Relaxed surfaces of MnTi7O16 (P2/m)

Miller indices refer to the conventional cell with roughly a = 9.1 Å, b = 5.9 Å, c = 4.6 Å, beta = 90.2°. A slab's termination, or an adsorbate's site, needn't be the most stable one. Unless it was free, the lattice is the bulk crystal's, which may come from another functional.

A (201) slab with H2O added as an adsorbate (H2Mn6O97Ti42), relaxed in HSE06+D4 with the first 88 atoms held:
147
Lattice="11.7711 0 0 0 12.9473 0 0 0 23.7925" pbc="T T F"
O 2.943 0.077 6.23
O 8.828 0.077 6.23
O 2.943 6.4 6.198
O 8.828 6.4 6.198
O 0 6.476 6.186
O 5.886 6.476 6.186
O 0 12.945 6.224
O 5.886 12.945 6.224
O 1.474 8.505 7.243
O 4.411 8.505 7.243
O 7.36 8.505 7.243
O 10.297 8.505 7.243
O 1.474 10.917 7.24
O 4.411 10.917 7.24
O 7.36 10.917 7.24
O 10.297 10.917 7.24
Ti 1.463 0.012 7.308
Ti 4.422 0.012 7.308
Ti 7.349 0.012 7.308
Ti 10.308 0.012 7.308
O 1.433 2.054 7.283
O 4.452 2.054 7.283
O 7.319 2.054 7.283
O 10.338 2.054 7.283
O 1.435 4.424 7.285
O 4.45 4.424 7.285
O 7.321 4.424 7.285
O 10.336 4.424 7.285
Ti 1.463 6.464 7.274
Ti 4.422 6.464 7.274
Ti 7.349 6.464 7.274
Ti 10.308 6.464 7.274
Mn 0 3.241 7.519
Ti 2.943 3.231 7.535
Mn 5.886 3.241 7.519
Ti 8.828 3.231 7.535
Ti 0 9.708 7.544
Ti 5.886 9.708 7.544
Ti 2.943 9.718 7.551
Ti 8.828 9.718 7.551
O 0 6.484 8.719
O 2.943 6.483 8.722
O 5.886 6.484 8.719
O 8.828 6.483 8.722
O 2.943 12.934 8.738
O 8.828 12.934 8.738
O 0 12.939 8.754
O 5.886 12.939 8.754
O 0 3.236 9.309
O 5.886 3.236 9.309
O 2.943 3.202 9.362
O 8.828 3.202 9.362
O 0 9.712 9.384
O 2.943 9.745 9.389
O 5.886 9.712 9.384
O 8.828 9.745 9.389
Mn 0 0 10.646
Ti 2.943 0 10.646
Mn 5.886 0 10.646
Ti 8.828 0 10.646
O 1.422 1.295 10.637
O 4.464 1.295 10.637
O 7.307 1.295 10.637
O 10.349 1.295 10.637
Ti 1.462 3.221 10.619
Ti 4.423 3.221 10.619
Ti 7.348 3.221 10.619
Ti 10.309 3.221 10.619
O 1.47 5.142 10.638
O 4.415 5.142 10.638
O 7.356 5.142 10.638
O 10.301 5.142 10.638
Ti 0 6.474 10.646
Ti 2.943 6.474 10.646
Ti 5.886 6.474 10.646
Ti 8.828 6.474 10.646
O 1.47 7.805 10.654
O 4.415 7.805 10.654
O 7.356 7.805 10.654
O 10.301 7.805 10.654
Ti 1.462 9.726 10.674
Ti 4.423 9.726 10.674
Ti 7.348 9.726 10.674
Ti 10.309 9.726 10.674
O 1.422 11.652 10.655
O 4.464 11.652 10.655
O 7.307 11.652 10.655
O 10.349 11.652 10.655
O -0.001 3.238 11.887
O 2.943 3.208 11.886
O 5.885 3.235 11.889
O 8.826 3.207 11.886
O 2.927 9.769 11.891
O 8.84 9.773 11.891
O 5.89 9.734 11.952
O 11.769 9.703 11.961
O 0 0.016 12.524
O 2.946 0.002 12.537
O 5.89 0.001 12.53
O 8.825 12.94 12.54
O 2.945 6.437 12.555
O 5.892 6.392 12.554
O 8.836 6.44 12.557
O 0.004 6.459 12.565
Ti 2.938 3.229 13.713
Ti 5.882 3.214 13.717
Ti 8.826 3.229 13.714
Ti 11.768 3.239 13.715
Mn 0 9.7 13.742
Ti 2.946 9.726 13.702
Ti 8.832 9.723 13.696
O 4.387 8.484 13.797
O 7.38 8.487 13.815
Mn 5.88 9.643 13.816
Ti 4.375 6.466 13.947
Ti 7.345 6.469 13.948
Ti 1.448 12.928 13.945
Ti 4.407 12.91 13.949
Ti 10.296 12.929 13.948
O 1.474 2.039 14.002
O 4.406 2.03 14.004
O 7.357 2.029 14.004
O 10.288 2.038 14.002
O 1.467 4.434 14.009
O 4.419 4.434 14.035
O 7.342 4.434 14.037
O 10.292 4.434 14.01
Ti 1.432 6.491 13.987
Ti 10.287 6.487 13.986
O 1.43 8.521 13.968
O 10.327 8.521 13.97
O 7.335 10.847 14.028
O 1.418 10.886 13.958
O 4.427 10.862 13.97
O 10.346 10.886 13.964
Ti 7.336 12.911 13.95
O 11.766 0.007 15.017
O 2.944 6.532 15.04
O 8.81 6.535 15.042
O 2.936 12.873 15.01
O 5.879 12.925 15.021
O 8.824 12.874 15.014
O 11.762 6.463 15.065
O 5.879 6.663 15.06
H 5.847 8.206 15.734
O 5.784 9.212 15.761
H 6.511 9.561 16.284

A (201) slab with NH3 added as an adsorbate (H3Mn6NO96Ti42), relaxed in HSE06+D4 with the first 88 atoms held:
148
Lattice="11.7711 0 0 0 12.9473 0 0 0 23.7925" pbc="T T F"
O 2.943 0.077 6.23
O 8.828 0.077 6.23
O 2.943 6.4 6.198
O 8.828 6.4 6.198
O 0 6.476 6.186
O 5.886 6.476 6.186
O 0 12.945 6.224
O 5.886 12.945 6.224
O 1.474 8.505 7.243
O 4.411 8.505 7.243
O 7.36 8.505 7.243
O 10.297 8.505 7.243
O 1.474 10.917 7.24
O 4.411 10.917 7.24
O 7.36 10.917 7.24
O 10.297 10.917 7.24
Ti 1.463 0.012 7.308
Ti 4.422 0.012 7.308
Ti 7.349 0.012 7.308
Ti 10.308 0.012 7.308
O 1.433 2.054 7.283
O 4.452 2.054 7.283
O 7.319 2.054 7.283
O 10.338 2.054 7.283
O 1.435 4.424 7.285
O 4.45 4.424 7.285
O 7.321 4.424 7.285
O 10.336 4.424 7.285
Ti 1.463 6.464 7.274
Ti 4.422 6.464 7.274
Ti 7.349 6.464 7.274
Ti 10.308 6.464 7.274
Mn 0 3.241 7.519
Ti 2.943 3.231 7.535
Mn 5.886 3.241 7.519
Ti 8.828 3.231 7.535
Ti 0 9.708 7.544
Ti 5.886 9.708 7.544
Ti 2.943 9.718 7.551
Ti 8.828 9.718 7.551
O 0 6.484 8.719
O 2.943 6.483 8.722
O 5.886 6.484 8.719
O 8.828 6.483 8.722
O 2.943 12.934 8.738
O 8.828 12.934 8.738
O 0 12.939 8.754
O 5.886 12.939 8.754
O 0 3.236 9.309
O 5.886 3.236 9.309
O 2.943 3.202 9.362
O 8.828 3.202 9.362
O 0 9.712 9.384
O 2.943 9.745 9.389
O 5.886 9.712 9.384
O 8.828 9.745 9.389
Mn 0 0 10.646
Ti 2.943 0 10.646
Mn 5.886 0 10.646
Ti 8.828 0 10.646
O 1.422 1.295 10.637
O 4.464 1.295 10.637
O 7.307 1.295 10.637
O 10.349 1.295 10.637
Ti 1.462 3.221 10.619
Ti 4.423 3.221 10.619
Ti 7.348 3.221 10.619
Ti 10.309 3.221 10.619
O 1.47 5.142 10.638
O 4.415 5.142 10.638
O 7.356 5.142 10.638
O 10.301 5.142 10.638
Ti 0 6.474 10.646
Ti 2.943 6.474 10.646
Ti 5.886 6.474 10.646
Ti 8.828 6.474 10.646
O 1.47 7.805 10.654
O 4.415 7.805 10.654
O 7.356 7.805 10.654
O 10.301 7.805 10.654
Ti 1.462 9.726 10.674
Ti 4.423 9.726 10.674
Ti 7.348 9.726 10.674
Ti 10.309 9.726 10.674
O 1.422 11.652 10.655
O 4.464 11.652 10.655
O 7.307 11.652 10.655
O 10.349 11.652 10.655
O 0.001 3.237 11.888
O 2.945 3.205 11.886
O 5.887 3.236 11.889
O 8.828 3.205 11.886
O 5.887 9.719 11.94
O 2.931 9.754 11.894
O 8.843 9.755 11.894
O 0.001 9.708 11.964
O 0 0.015 12.527
O 2.943 0.006 12.541
O 5.886 0.012 12.53
O 8.829 0.006 12.541
O 5.881 6.427 12.56
O 2.934 6.454 12.557
O 8.824 6.453 12.557
O 11.764 6.458 12.562
Ti 0.006 3.239 13.715
Ti 2.949 3.229 13.712
Ti 5.891 3.23 13.716
Ti 8.834 3.229 13.712
Mn 0.006 9.706 13.744
Ti 2.94 9.715 13.695
Ti 8.841 9.717 13.695
Mn 5.891 9.686 13.849
O 4.407 8.509 13.904
O 7.379 8.51 13.904
Ti 4.435 12.922 13.943
Ti 7.368 12.924 13.947
Ti 10.326 12.932 13.948
O 1.483 2.039 14.006
O 4.421 2.033 14.01
O 7.364 2.034 14.012
O 10.302 2.039 14.005
O 1.483 4.433 14.009
O 4.426 4.435 14.025
O 7.361 4.435 14.026
O 10.305 4.433 14.01
Ti 1.499 6.485 13.984
Ti 4.449 6.481 13.966
Ti 7.395 6.479 13.967
Ti 10.347 6.486 13.986
O 1.439 8.524 13.972
O 10.346 8.524 13.972
O 1.432 10.889 13.971
O 4.418 10.88 13.975
O 7.366 10.881 13.976
O 10.351 10.889 13.97
Ti 1.478 12.932 13.951
O 0.007 0.008 15.022
O 2.959 6.533 15.047
O 8.838 6.532 15.048
O 2.95 12.883 15.017
O 5.893 12.906 15.024
O 8.838 12.883 15.017
O 0.013 6.464 15.063
O 5.898 6.572 15.064
N 5.893 9.506 15.848
H 5.898 8.498 16.025
H 5.072 9.94 16.25
H 6.712 9.948 16.247
